Relaxed structures: R-3m Bi2Te2Se(0001) on P-3m1 Ag2BaS2(0001)

1 cell of Bi2Te2Se(0001) on 1 of Ag2BaS2(0001), with [2-1-10] along [11-20]; the film is strained by +1.1% and +1.1% in the plane and −0.1% along its normal. The learned potential PET-MAD placed the film on the substrate, for up to three pairs of terminations. DFT then relaxed up to 6 Å on each side of the interface, with the rest of the substrate held and the rest of the film rigid, and the same atoms of each slab alone.

The interface (8 Ag, 4 Ba, 6 Bi, 8 S, 3 Se and 6 Te atoms), relaxed in r2SCAN+rVV10:
35
Lattice="4.3526 0 0 -2.1763 3.7695 0 0 0 71.68" pbc="T T F"
Ag 2.178 1.256 7.291
S 0.001 2.513 7.763
Ba 0.002 0 9.693
S 2.179 1.255 11.535
Ag 0 2.513 12.419
Ag 2.176 1.256 14.2
S 0 2.513 15.068
Ba 0 0 16.911
S 2.176 1.256 18.754
Ag 0 2.513 19.622
Ag 2.176 1.256 21.403
S 0 2.513 22.271
Ba 0 0 24.114
S 2.176 1.256 25.957
Ag 0 2.513 26.825
Ag 2.176 1.256 28.605
S 0.004 2.509 29.474
Ba -2.17 3.765 31.319
S 2.185 1.251 33.222
Ag 0.002 2.51 33.849
Te 0.157 2.437 36.699
Bi -2.017 3.692 38.435
Se 2.327 1.184 40.25
Bi 0.148 2.442 42.083
Te -2.028 3.698 43.824
Te 2.325 1.186 46.97
Bi 0.148 2.442 48.71
Se -2.028 3.699 50.548
Bi 2.324 1.185 52.385
Te 0.148 2.442 54.126
Te -2.028 3.699 57.272
Bi 2.325 1.186 59.013
Se 0.148 2.448 60.826
Bi -2.029 3.706 62.662
Te 2.325 1.196 64.395

The strained slab of R-3m Bi2Te2Se(0001) alone (6 Bi, 3 Se and 6 Te atoms), relaxed in r2SCAN+rVV10:
15
Lattice="4.3526 0 0 -2.1763 3.7695 0 0 0 40.96" pbc="T T F"
Te 0.171 2.437 6.638
Bi -2.008 3.695 8.367
Se 2.343 1.179 10.195
Bi 0.159 2.431 12.01
Te -2.017 3.688 13.751
Te 2.336 1.175 16.897
Bi 0.159 2.432 18.637
Se -2.017 3.688 20.475
Bi 2.335 1.175 22.312
Te 0.159 2.431 24.053
Te -2.017 3.688 27.199
Bi 2.336 1.175 28.94
Se 0.159 2.438 30.753
Bi -2.017 3.695 32.589
Te 2.336 1.185 34.322
